Relaxed point defects in LiBeP (F-43m)

Each is one defect in a periodic cell, named by the atoms that it adds and removes. Nearby atoms may have rearranged, and its site needn't be the most stable one. Unless it was free, the lattice is the bulk crystal's, which may come from another functional.

P in place of one Li atom (Be20Li19P21, charge +3, atomic moments summing to 0.4 μB), loosely relaxed in r2SCAN:
60
Lattice="-2.6829 5.3658 8.0487 8.0487 5.3658 2.6829 -8.0487 5.3658 -2.6829" pbc="T T T"
P -6.796 6.601 -1.437
Li -2.686 2.661 -0.02
Be 0.003 2.817 0.003
Li -5.357 5.366 -0.008
Be -2.649 5.367 -0.021
Be -0.001 7.91 0.004
Li -2.632 8.051 -0.006
Be -5.186 8.219 0.166
P -1.346 4.019 1.317
P -4.012 6.725 1.339
P 1.321 6.707 1.346
P -1.247 9.491 1.255
P 4.011 4.021 1.36
Be -7.874 7.867 2.501
Li -0.005 2.675 2.629
Li -2.681 5.327 2.639
Be -0.023 5.359 2.652
Li 2.64 5.399 2.682
Be 5.224 5.364 2.711
Li -5.362 8.047 2.682
Be 2.667 8.048 2.684
Li -0.016 8.064 2.685
Li -2.677 10.727 2.691
Be 0.026 10.725 2.829
Be -2.842 7.876 2.859
P 1.34 3.999 4.013
P -1.36 6.706 4.01
P 4.015 6.701 4.027
P -4.023 9.37 4.036
P 1.347 9.391 4.033
P -1.322 12.069 4.038
P -9.485 9.499 4.116
Be -2.709 5.363 5.223
Be -5.542 8.222 5.199
Be 5.368 8.045 5.348
Be -7.902 10.734 5.343
Li -0.006 5.362 5.355
Be 2.686 5.376 5.369
Li -2.68 8.04 5.416
Be 0.001 8.044 5.386
Li 2.683 8.047 5.365
Be -2.658 10.727 5.4
Li 0 10.691 5.407
Be 2.685 10.718 5.365
Li -5.324 10.768 5.366
Li -2.663 13.432 5.363
P 1.352 6.701 6.703
P -6.692 9.389 6.687
P -1.335 9.385 6.728
P 4.023 9.393 6.696
P -4.001 12.075 6.701
P 1.331 12.092 6.708
P -3.935 6.594 6.8
P -2.682 5.364 8.047
Li -2.683 10.729 8.046
Li 0.002 8.028 8.064
Be 2.704 8.049 8.051
Be -0.031 10.732 8.075
Li 2.673 10.73 8.052
Li -0.053 13.419 8.051

P in place of one Li atom (Be20Li19P21, charge +1, atomic moments summing to 0.5 μB), loosely relaxed in r2SCAN:
60
Lattice="-2.6829 5.3658 8.0487 8.0487 5.3658 2.6829 -8.0487 5.3658 -2.6829" pbc="T T T"
P -6.733 6.669 -1.374
P -4.005 4.03 -1.332
Li -2.69 2.697 0.035
Be 0.032 2.72 0.023
Li 0.006 5.343 0.004
Li -5.371 5.39 -0.013
Be -2.667 5.361 0.014
Be 0.013 7.917 0.014
Be -5.355 8.048 0.007
Li -2.68 8.046 0.014
P -1.325 4.02 1.349
P 4.028 4.028 1.348
P -4.02 6.708 1.349
P 1.344 6.7 1.35
P -1.329 9.395 1.393
Li -2.673 5.357 2.649
Be -7.991 7.995 2.613
Li 0.035 2.664 2.658
Be -0.002 5.349 2.686
Be -5.354 5.368 2.677
Li 2.653 5.357 2.689
Be 5.227 5.36 2.703
Be -2.749 7.975 2.742
Li 0.037 8.047 2.711
Li -5.361 8.056 2.668
Be 2.69 8.06 2.695
Be -5.373 10.734 2.698
Be 0.035 10.746 2.725
Li -2.692 10.753 2.717
P 1.335 4.021 4.032
P -1.34 6.716 4.017
P 4.015 6.702 4.03
P -9.344 9.408 4.038
P -4.031 9.388 4.033
P 1.362 9.399 4.038
P -1.331 12.082 4.029
Be -2.68 5.372 5.236
Be -5.429 8.122 5.3
Li 0.026 5.402 5.364
Li -2.638 8.084 5.365
Be 0.026 8.067 5.395
Li 2.695 8.054 5.378
Be 5.394 8.052 5.373
Li -5.35 10.75 5.381
Be -2.66 10.739 5.387
Li 0.005 10.73 5.367
Be -8 10.764 5.39
Li -2.665 13.423 5.371
P 1.359 6.722 6.723
P -4.017 6.759 6.704
P -1.317 9.399 6.719
P 4.037 9.403 6.707
P -4.007 12.077 6.719
P 1.338 12.093 6.699
Li 2.675 10.744 8.045
Li -0.011 8.033 8.083
Be 2.701 8.066 8.066
Be 0.003 10.735 8.05
Li 0.012 13.411 8.084
P 5.045 10.441 10.412

P in place of one Li atom (Be20Li19P21, charge -1, atomic moments summing to 0.4 μB), loosely relaxed in r2SCAN:
60
Lattice="-2.6829 5.3658 8.0487 8.0487 5.3658 2.6829 -8.0487 5.3658 -2.6829" pbc="T T T"
P -6.697 6.738 -1.413
Li -2.678 2.737 -0.058
Li -5.389 5.42 -0.057
Be -5.364 8.066 -0.088
Be -2.697 5.427 -0.025
Li -2.602 8.282 0.157
P -0.988 10.167 0.547
P 1.384 6.693 1.247
P -1.35 4.029 1.308
P -4.047 6.715 1.311
P -1.099 8.653 2.047
Li -2.607 10.554 2.405
Be 5.269 5.576 2.456
Li 0.001 2.649 2.631
Be -0.044 5.267 2.628
Li 2.677 5.371 2.621
Be -8.063 8.077 2.649
Li -5.411 8.071 2.618
Be 2.76 8.12 2.617
Be 0.052 10.735 2.602
Li -2.712 5.338 2.653
Be -5.364 5.364 2.65
Be -2.861 7.879 2.824
Li 0.539 7.497 3.205
P -1.393 12.042 3.923
P 1.328 4.04 3.957
P 3.996 6.753 3.964
P -9.386 9.392 4.012
P -4.085 9.453 3.964
P 1.365 9.463 4.011
P -1.421 6.621 4.101
Be 2.665 5.408 5.307
Be 5.345 8.033 5.338
Be -5.36 8.109 5.303
Li -2.713 8.134 5.313
Li 2.672 8.088 5.335
Be -8.115 10.758 5.331
Li -5.391 10.793 5.345
Be -2.711 10.77 5.293
Li -0.035 10.775 5.305
Li -2.648 13.415 5.346
Be -2.664 5.347 5.441
Li -0.001 5.331 5.369
Be -0.056 8.089 5.429
P -4.05 6.813 6.597
P 1.332 12.091 6.645
P 1.32 6.745 6.666
P -6.714 9.441 6.672
P -1.359 9.424 6.663
P 4.028 9.378 6.699
P -4.061 12.141 6.711
Be -2.69 8.019 7.991
Li -0.012 8.09 8.02
Be 2.69 8.09 8.042
Li -2.715 10.754 7.998
Be 0.017 10.753 8.012
Li 2.704 10.779 7.969
Li 0.024 13.45 7.996
Be -2.612 13.45 8.041
P 1.354 9.425 9.325

P in place of one Be atom (Be19Li20P21, charge +3), loosely relaxed in r2SCAN:
60
Lattice="-2.6829 5.3658 8.0487 8.0487 5.3658 2.6829 -8.0487 5.3658 -2.6829" pbc="T T T"
P -6.667 6.764 -1.293
Be -2.662 5.357 -0.104
Li -2.7 2.687 0.003
Li -5.367 5.254 -0.005
P -5.368 8.052 -0.002
Li -2.55 8.077 0.002
P -1.385 4.076 1.315
P 1.324 6.715 1.318
P -4.074 6.772 1.279
P 3.969 3.969 1.379
P -1.3 9.441 1.357
Be -0.061 5.426 2.568
Li -0.138 2.709 2.669
Li -2.717 5.348 2.706
Li 2.679 5.48 2.679
Be -8.084 7.949 2.728
Be 2.683 8.05 2.682
Be -2.636 8.149 2.714
Li 0.014 8.055 2.67
Be -5.264 10.744 2.702
Li -2.668 10.757 2.705
Be 5.426 5.424 2.791
Li -5.376 8.025 2.816
Be -0.018 10.726 2.78
P 1.396 3.962 3.977
P -1.355 6.703 3.982
P 4.04 6.713 4.037
P -9.353 9.395 4.006
P -3.998 9.386 4.022
P 1.323 9.386 4.037
P -1.345 12.079 4.047
Li -0.032 5.387 5.329
Be -0.014 8.043 5.331
Li 2.674 8.045 5.345
Li -10.704 10.71 5.327
Be -7.941 10.675 5.305
Li -5.342 10.709 5.345
Be -2.683 5.367 5.364
Be -5.352 8.043 5.399
Li -2.685 8.025 5.361
Be 5.332 8.057 5.378
Be -2.684 10.733 5.364
Li -0.031 10.708 5.376
Be 2.569 10.674 5.426
Li -2.687 13.44 5.361
P -4.013 6.703 6.74
P 1.361 6.659 6.661
P -6.691 9.386 6.687
P -1.37 9.386 6.701
P 3.987 9.397 6.714
P 1.321 12.023 6.745
P -4.025 12.08 6.675
Li 0.005 8.023 7.909
Be 2.713 7.954 8.001
Be -2.728 8.147 8.016
Be -0.1 10.74 8.029
Li -2.7 10.757 8.016
Be -2.65 13.423 8.033
Li 2.713 10.754 8.073
Li 0.007 13.412 8.059

Li in place of one P atom (Be20Li21P19, charge +4), loosely relaxed in r2SCAN:
60
Lattice="-2.6829 5.3658 8.0487 8.0487 5.3658 2.6829 -8.0487 5.3658 -2.6829" pbc="T T T"
P -4.036 4.049 -1.283
Li -5.549 5.435 -0.084
Be -2.712 5.403 0.048
Li -2.763 2.679 0.068
Li 0.017 5.44 0.094
Li -2.622 7.98 0.191
Be 0.108 8.047 0.168
Be -5.03 8.355 0.366
P -1.375 4.052 1.388
P -4.098 6.69 1.378
P 1.351 6.706 1.449
P -1.283 9.444 1.423
P 4.075 4.009 1.453
Li 0.109 2.575 2.518
Be 0.004 5.338 2.716
Li -2.747 5.364 2.731
Be -7.999 8.016 2.714
Li -0.004 7.992 2.747
Li -2.744 10.742 2.746
Li 2.693 5.404 2.767
Li -5.385 8.025 2.818
Be 2.661 8.038 2.775
Be -2.684 8.088 2.767
Be -5.349 10.717 2.751
Be 5.371 5.453 2.873
Be -0.328 10.405 3.083
P 1.356 3.956 4.034
P -1.3 12.075 4.025
P -1.36 6.686 4.068
P 4.011 6.725 4.108
P -9.366 9.44 4.119
P -4.044 9.406 4.094
P 1.292 9.385 4.149
Be -7.674 10.361 5.103
Li 0.052 5.33 5.308
Li -2.712 8.067 5.345
Be -2.632 5.411 5.354
Be -0.073 7.983 5.374
Li 2.704 7.983 5.439
Be 5.359 8.036 5.411
Be -5.364 8.088 5.429
Be -2.711 10.72 5.438
Be 2.653 10.776 5.444
Li -2.579 13.388 5.375
Li -5.292 10.776 5.471
Li -0.117 10.797 5.502
P 1.279 6.7 6.828
P 3.981 9.397 6.836
P 1.319 12.04 6.8
P -3.971 12.128 6.793
P -3.929 6.722 6.874
P -1.343 9.32 6.853
Li 1.215 9.266 6.951
Li -1.345 6.695 7.216
Be -3.061 8.436 7.816
Li -0.011 13.354 8.141
Be 2.705 7.965 8.218
Be -0.049 10.756 8.246
Li 2.692 10.901 8.203
Li 4.183 9.533 9.624

Li in place of one P atom (Be20Li21P19, charge -2, atomic moments summing to 0.9 μB), relaxed in r2SCAN:
60
Lattice="-2.6829 5.3658 8.0487 8.0487 5.3658 2.6829 -8.0487 5.3658 -2.6829" pbc="T T T"
Li -7.97 5.364 -2.613
Li -6.746 6.71 -1.349
Li -5.478 5.41 -0.101
Li -2.663 2.678 -0.026
Be -2.733 5.364 0.034
Li -0.02 5.376 -0.004
Li -2.735 8.044 0.014
Be -0.023 8.056 -0.007
Be -5.348 8.171 0.046
P -1.377 4.056 1.332
P -4.069 6.708 1.34
P 1.336 6.707 1.337
P -1.37 9.35 1.344
Li 0.074 2.676 2.598
Be -8.087 8.051 2.642
Li -2.711 5.391 2.679
Be -0.01 5.356 2.701
Li 2.686 5.372 2.682
Be 5.394 5.364 2.65
Be -2.706 8.021 2.655
Li -0.009 8.039 2.69
Li -5.391 8.067 2.676
Be 2.689 8.066 2.688
Be -0.073 10.598 2.723
Li -2.695 10.714 2.661
P 1.34 4.066 4.044
P -1.339 6.697 4.036
P 4.031 6.719 4.011
P -9.393 9.351 3.986
P -4.033 9.388 4.023
P 1.328 9.359 4.046
P -1.352 12.07 3.985
Be 5.38 8.054 5.35
Be -8.01 10.607 5.326
Li -0.029 10.736 5.329
Be 2.661 10.726 5.339
Li -2.696 13.386 5.341
Be -2.674 5.356 5.388
Li 0.011 5.372 5.401
Be 2.648 5.39 5.386
Be -5.358 8.031 5.391
Be 0.024 8.049 5.405
Li 2.669 8.022 5.38
Li -2.672 8.066 5.36
Li -5.379 10.714 5.38
Be -2.671 10.756 5.351
P -3.996 6.712 6.704
P 1.333 6.706 6.742
P -6.705 9.358 6.701
P -1.353 9.425 6.692
P 4.015 9.39 6.703
P -4.051 12.082 6.716
P 1.324 12.065 6.687
Be -2.745 8.186 7.979
Be 0.002 10.719 8.037
Li 2.694 10.763 8.045
Li -0.007 13.409 8.032
Be 2.65 8.059 8.064
Li -0.093 8.017 8.156
P 1.362 9.428 9.392

Li in place of one P atom (Be20Li21P19, charge -4), relaxed in r2SCAN:
60
Lattice="-2.6829 5.3658 8.0487 8.0487 5.3658 2.6829 -8.0487 5.3658 -2.6829" pbc="T T T"
Li -7.933 5.487 -2.563
Li -6.708 6.711 -1.345
Li -5.508 5.481 -0.111
Li -2.618 2.684 -0.044
Li -0.024 5.333 0.007
Li -2.743 8.048 0.022
Be -5.334 8.072 0.043
Be -0.024 8.085 -0.004
Be -2.733 5.347 0.074
P 1.342 6.709 1.335
P -1.359 9.357 1.33
P -1.377 4.05 1.355
P -4.044 6.709 1.366
Li 0.113 2.562 2.536
Be 5.408 5.351 2.608
Be -2.681 8.023 2.638
Be -8.116 8.07 2.623
Be -0.009 5.334 2.716
Li 2.686 5.334 2.685
Li -2.693 5.401 2.702
Li -5.389 8.073 2.664
Li 0.003 8.082 2.688
Be 2.711 8.087 2.684
Li -2.67 10.713 2.655
Be -0.053 10.697 2.71
P 1.327 4.055 4.044
P -1.304 6.71 4.041
P 4.052 6.713 3.985
P -9.405 9.372 3.992
P -4.025 9.393 4.017
P 1.352 9.366 4.048
P -1.372 12.074 4.004
Li -0.036 10.729 5.304
Be 2.665 10.728 5.328
Be -2.675 5.356 5.408
Li 0.031 5.376 5.432
Be 2.647 5.389 5.38
Be -5.346 8.026 5.395
Li 2.7 8.02 5.362
Li -2.653 8.077 5.36
Be 0.076 8.068 5.4
Be 5.407 8.063 5.353
Be -7.988 10.712 5.353
Li -5.367 10.707 5.391
Be -2.644 10.766 5.364
Li -2.7 13.385 5.361
P -4.004 6.709 6.661
P 1.376 6.714 6.733
P -6.69 9.362 6.707
P -1.344 9.429 6.685
P 4.022 9.391 6.709
P -4.048 12.075 6.742
P 1.306 12.072 6.672
Be -2.7 8.08 7.98
Be -0.006 10.698 8.027
Li 2.671 10.761 8.03
Li -0.004 13.45 8.026
Be 2.642 8.056 8.064
Li -0.126 7.948 8.173
P 1.363 9.416 9.381

Li in place of one P atom (Be20Li21P19, charge +1, atomic moments summing to 0.4 μB), loosely relaxed in r2SCAN:
60
Lattice="-2.6829 5.3658 8.0487 8.0487 5.3658 2.6829 -8.0487 5.3658 -2.6829" pbc="T T T"
Li -7.704 5.759 -2.31
P -4.027 4.096 -1.298
Li -5.601 5.597 -0.163
Li -2.682 2.749 0.016
Li 0.011 5.435 0.035
Be -2.689 5.412 0.052
Li -2.658 8.015 0.142
Be 0.095 8.061 0.104
Be -5.126 8.286 0.243
P -1.312 4.062 1.363
P 4.076 4.055 1.405
P -4.058 6.726 1.375
P 1.376 6.744 1.386
P -1.282 9.443 1.376
Li 0.292 2.475 2.411
Be -5.379 5.406 2.706
Li -2.673 5.401 2.697
Be 0.023 5.364 2.695
Li 2.718 5.447 2.726
Be -7.992 8.052 2.654
Be -2.661 8.082 2.733
Li 0.037 8.057 2.742
Be 2.699 8.126 2.741
Be -5.317 10.763 2.725
Li -2.658 10.773 2.729
Be 5.375 5.486 2.806
Li -5.347 8.092 2.753
Be -0.08 10.577 2.882
P 1.371 4.029 4.012
P -1.249 12.116 3.997
P -1.313 6.734 4.052
P 4.056 6.77 4.08
P -3.992 9.434 4.064
P 1.366 9.406 4.088
P -9.374 9.479 4.096
Be -7.822 10.591 5.235
Li -2.554 13.398 5.335
Li 0.06 5.395 5.361
Be -2.597 5.477 5.368
Be -5.351 8.092 5.392
Li -2.644 8.1 5.382
Be 0.022 8.082 5.443
Li 2.695 8.078 5.442
Be 5.452 8.081 5.388
Li -5.292 10.77 5.433
Be -2.625 10.784 5.399
Li 0 10.753 5.413
P -1.325 9.441 6.747
P 1.331 12.12 6.719
P -3.98 12.16 6.749
P -3.979 6.749 6.765
P 1.346 6.733 6.784
P 4.053 9.436 6.788
Be -2.818 8.303 7.898
Li 2.647 10.855 8.047
Be 2.674 8.047 8.082
Be 0.003 10.762 8.079
Li 0.026 13.436 8.087
Li -0.206 7.919 8.297
Li 4.129 9.511 9.503

Li in place of one P atom (Be20Li21P19, charge -1, atomic moments summing to 0.4 μB), relaxed in r2SCAN:
60
Lattice="-2.6829 5.3658 8.0487 8.0487 5.3658 2.6829 -8.0487 5.3658 -2.6829" pbc="T T T"
P -4.045 4.007 -1.345
Li -6.912 6.733 -1.323
Li -5.504 5.388 -0.066
Li -2.677 2.685 -0.03
Be -2.733 5.38 0.01
Li -2.723 8.042 0.012
Be -5.367 8.202 0.08
P -1.362 4.061 1.309
P -4.072 6.708 1.325
P 1.341 6.703 1.339
P 4.041 4.06 1.353
P -1.355 9.342 1.351
Be -8.048 8.043 2.646
Li 0.08 2.823 2.664
Li -2.711 5.387 2.66
Be -0.006 5.382 2.695
Li 2.698 5.389 2.686
Be 5.391 5.375 2.675
Be -2.709 8.016 2.663
Li -0.004 8.004 2.691
Li -5.373 8.06 2.683
Be 2.688 8.054 2.696
Li -2.694 10.715 2.66
Be -0.06 10.487 2.773
P -1.288 12.071 3.934
P -1.349 6.692 4.032
P 4.034 6.726 4.026
P -9.379 9.322 3.97
P -4.03 9.395 4.026
P 1.366 4.094 4.071
P 1.33 9.329 4.062
Li -2.673 8.062 5.348
Be 5.39 8.056 5.326
Be -8.037 10.548 5.29
Be -2.666 10.748 5.339
Li -0.002 10.749 5.34
Li -2.678 13.366 5.304
Be -2.674 5.351 5.365
Li -0.002 5.385 5.392
Be 2.651 5.392 5.406
Be -5.36 8.035 5.375
Be 0.005 8.046 5.407
Li 2.663 8.004 5.415
Li -5.379 10.714 5.385
Be 2.675 10.719 5.35
P -3.983 6.718 6.721
P -1.355 9.446 6.671
P 4.022 9.389 6.7
P -4.042 12.088 6.698
P 1.344 12.063 6.693
P 1.294 6.707 6.78
Be -2.742 8.251 7.912
Be 0.013 10.728 8.042
Li -2.695 10.767 8.035
Be -2.697 13.397 8.035
Li 0 13.383 8.037
Li -2.616 16.002 8.044
Be 2.649 8.061 8.079
Li 2.707 10.759 8.061
Li -0.133 8.068 8.156

Li in place of one P atom (Be20Li21P19, charge -3, atomic moments summing to 0.5 μB), relaxed in r2SCAN:
60
Lattice="-2.6829 5.3658 8.0487 8.0487 5.3658 2.6829 -8.0487 5.3658 -2.6829" pbc="T T T"
Li -7.969 5.447 -2.56
Li -6.704 6.708 -1.346
Li -5.459 5.444 -0.121
Li -2.638 2.675 -0.023
Be -0.059 2.757 -0.02
Li -0.017 5.351 0.002
Li -2.729 8.042 0.009
Be -5.296 8.113 0.01
Be -0.018 8.074 -0.003
Be -2.725 5.354 0.057
P -1.384 4.061 1.345
P 1.341 6.71 1.336
P -1.373 9.347 1.339
P -4.049 6.712 1.353
Li 0.08 2.597 2.537
Be 5.399 5.357 2.625
Be -8.1 8.064 2.635
Be -0.007 5.342 2.707
Li 2.688 5.349 2.676
Li -2.698 5.403 2.695
Be -2.697 8.023 2.65
Li -5.39 8.07 2.665
Li -0.001 8.063 2.692
Be 2.704 8.073 2.688
Li -2.682 10.717 2.659
Be -0.083 10.659 2.672
P 1.333 4.048 4.024
P -1.316 6.704 4.046
P 4.04 6.711 3.998
P -9.395 9.379 4.009
P -4.026 9.391 4.019
P 1.345 9.371 4.039
P -1.366 12.084 3.997
Li -0.037 10.733 5.306
Be 2.663 10.729 5.328
Be -2.666 5.366 5.406
Li 0.033 5.366 5.416
Be 2.654 5.384 5.37
Be -5.346 8.025 5.397
Li 2.686 8.024 5.367
Li -2.661 8.075 5.368
Be 0.051 8.06 5.41
Be 5.391 8.067 5.359
Be -7.955 10.665 5.374
Li -5.365 10.712 5.383
Be -2.653 10.762 5.356
Li -2.691 13.402 5.362
P -4 6.712 6.683
P 1.362 6.708 6.733
P -6.678 9.351 6.707
P -1.342 9.419 6.697
P 4.023 9.393 6.703
P -4.042 12.078 6.724
P 1.315 12.072 6.676
Be 0.002 10.711 8.024
Li 2.69 10.767 8.029
Li 0.001 13.434 8.031
Be 2.658 8.061 8.058
Li -0.086 7.977 8.18
P 1.376 9.429 9.38

Be in place of one P atom (Be21Li20P19, charge +5), loosely relaxed in r2SCAN:
60
Lattice="-2.6829 5.3658 8.0487 8.0487 5.3658 2.6829 -8.0487 5.3658 -2.6829" pbc="T T T"
Be -2.889 5.688 -0.241
Li -5.563 5.477 -0.062
Li -2.801 2.929 -0.02
Li -0.042 5.388 0.084
Li -2.421 8.135 0.335
Be -4.903 8.463 0.407
P -0.971 9.844 1.217
P 4.14 4.033 1.426
P -4.015 6.732 1.364
P 1.369 6.74 1.365
P -1.08 3.684 1.45
Li -2.58 5.224 2.534
Li -0.061 8.081 2.63
Be 0.147 5.316 2.71
Li 2.739 5.493 2.676
Be 5.295 5.465 2.687
Be -7.972 8.054 2.727
Be 2.641 8.129 2.687
Li -2.682 10.583 2.703
Be -5.261 10.716 2.734
Li 0.405 2.438 2.81
Li -5.388 8.045 2.795
Be -2.868 7.817 2.975
Be -0.22 10.461 3.065
Be 6.721 6.719 3.724
P -1.303 6.661 3.967
P -9.302 9.433 3.985
P 1.479 4.06 4.05
P 4.134 6.744 4.057
P -3.976 9.347 4.106
P 1.356 9.384 4.072
P -1.269 12.017 4.053
Be -7.731 10.477 5.007
Be -2.497 5.349 5.256
Li 0.084 5.411 5.297
Li -2.543 13.362 5.337
Li -2.564 7.995 5.39
Be 0.035 8.029 5.397
Be -5.371 8.1 5.391
Li 2.747 8.066 5.392
Be -2.625 10.684 5.439
Be 2.684 10.736 5.438
Li -5.235 10.802 5.356
Be 5.434 7.969 5.456
Li 0.047 10.716 5.491
P 1.378 6.733 6.73
P 4.099 9.405 6.746
P -6.764 9.553 6.68
P -4.025 6.764 6.778
P -1.306 9.368 6.782
P 1.359 12.084 6.76
P -3.971 12.174 6.764
Be -2.899 8.317 7.742
Li 2.697 10.803 8.023
Be 2.728 8.039 8.058
Be 0.017 10.779 8.101
Li 0.038 13.406 8.077
Be -2.442 13.474 8.054
Li -0.033 7.975 8.215
Li 4.224 9.543 9.454

Be in place of one P atom (Be21Li20P19, charge +2, atomic moments summing to 0.4 μB), loosely relaxed in r2SCAN:
60
Lattice="-2.6829 5.3658 8.0487 8.0487 5.3658 2.6829 -8.0487 5.3658 -2.6829" pbc="T T T"
Be -7.567 5.866 -2.229
P -4.056 4.117 -1.324
Li -5.669 5.636 -0.237
Li -2.683 2.724 -0.047
Be -2.668 5.396 0.026
Li 0.012 5.417 0.046
Li -2.645 7.972 0.12
Be 0.049 8.056 0.171
Be -5.034 8.336 0.272
P -4.055 6.68 1.339
P -1.296 4.022 1.376
P 4.091 4.06 1.391
P 1.363 6.734 1.397
P -1.353 9.373 1.424
Li 0.276 2.405 2.379
Be -7.76 7.816 2.408
Be -5.354 5.374 2.681
Li -2.665 5.375 2.713
Be 0.012 5.35 2.695
Li 2.728 5.457 2.72
Li -5.275 8.072 2.727
Be 2.684 8.118 2.728
Be -0.087 10.592 2.728
Be -2.67 8.042 2.758
Li 0.009 8.03 2.775
Li -2.684 10.748 2.753
Be 5.379 5.442 2.885
P 1.387 3.984 3.98
P 1.373 9.422 4.035
P -1.25 12.088 4.001
P -1.331 6.708 4.089
P 4.052 6.768 4.092
P -4.03 9.441 4.091
P -9.524 9.669 4.342
Be -5.587 8.348 5.204
Be -7.879 10.691 5.256
Li 0.012 5.272 5.405
Be 2.727 5.426 5.416
Be -2.605 5.464 5.422
Li -2.742 8.042 5.436
Be 0.006 8.055 5.423
Li 2.698 8.103 5.426
Be 5.444 8.076 5.402
Li 0.004 10.686 5.401
Be -2.631 10.784 5.43
Li -5.316 10.851 5.438
Li -2.423 13.485 5.418
P 1.337 6.74 6.735
P 1.342 12.129 6.707
P -3.944 12.164 6.737
P -1.324 9.406 6.765
P 4.057 9.43 6.813
P -3.805 6.605 7.021
Be -2.769 8.24 7.955
Li -0.063 13.455 8.023
Be 2.696 8.069 8.056
Be -0.007 10.756 8.095
Li 2.74 10.967 8.115
Li -0.147 7.923 8.259
Li 4.108 9.487 9.56

Be in place of one P atom (Be21Li20P19, charge +4, atomic moments summing to 0.3 μB), relaxed in r2SCAN:
60
Lattice="-2.6829 5.3658 8.0487 8.0487 5.3658 2.6829 -8.0487 5.3658 -2.6829" pbc="T T T"
P -4.03 4.121 -1.312
Li -5.527 5.569 -0.12
Li -2.734 2.743 0.027
Be -2.66 5.434 0.015
Li 0.027 5.45 0.051
Be 0.134 8.052 0.091
Li -2.543 8.037 0.236
Be -4.984 8.402 0.37
P -1.103 9.625 1.278
P -1.298 4.031 1.362
P 4.107 4.046 1.437
P -4.02 6.737 1.399
P 1.373 6.748 1.395
Li 0.204 2.53 2.478
Be -7.864 7.95 2.567
Li -2.657 5.336 2.698
Be -5.363 5.406 2.748
Be 0.032 5.375 2.671
Li 2.713 5.474 2.722
Li -0.003 8.056 2.709
Be 2.673 8.113 2.734
Li -2.668 10.732 2.706
Be -5.305 10.774 2.72
Be 5.368 5.508 2.82
Li -5.359 8.096 2.777
Be -2.829 7.907 2.935
Be -0.166 10.523 3.001
P 1.387 4.011 4.004
P -1.329 6.731 4.046
P -1.24 12.087 4.025
P 4.042 6.767 4.096
P -3.99 9.423 4.087
P 1.367 9.441 4.062
P -9.412 9.555 4.146
Be -7.784 10.566 5.167
Li 0.055 5.378 5.326
Be -2.609 5.46 5.337
Be -5.429 8.197 5.328
Li -2.523 13.413 5.344
Li -2.636 8.088 5.411
Be -0.008 8.056 5.446
Li 2.693 8.101 5.43
Be 5.418 8.058 5.39
Li -5.284 10.816 5.422
Be -2.642 10.76 5.434
Li 0.021 10.722 5.488
P -3.926 6.711 6.835
P 1.334 6.739 6.762
P -1.312 9.386 6.812
P 4.049 9.432 6.803
P 1.346 12.128 6.751
P -3.959 12.172 6.752
Be -2.897 8.335 7.867
Be -2.529 5.545 8.095
Be 2.675 8.035 8.068
Be 0.005 10.772 8.134
Li 2.658 10.863 8.066
Li 0.002 13.435 8.092
Li -0.121 7.921 8.296
Li 4.066 9.431 9.43
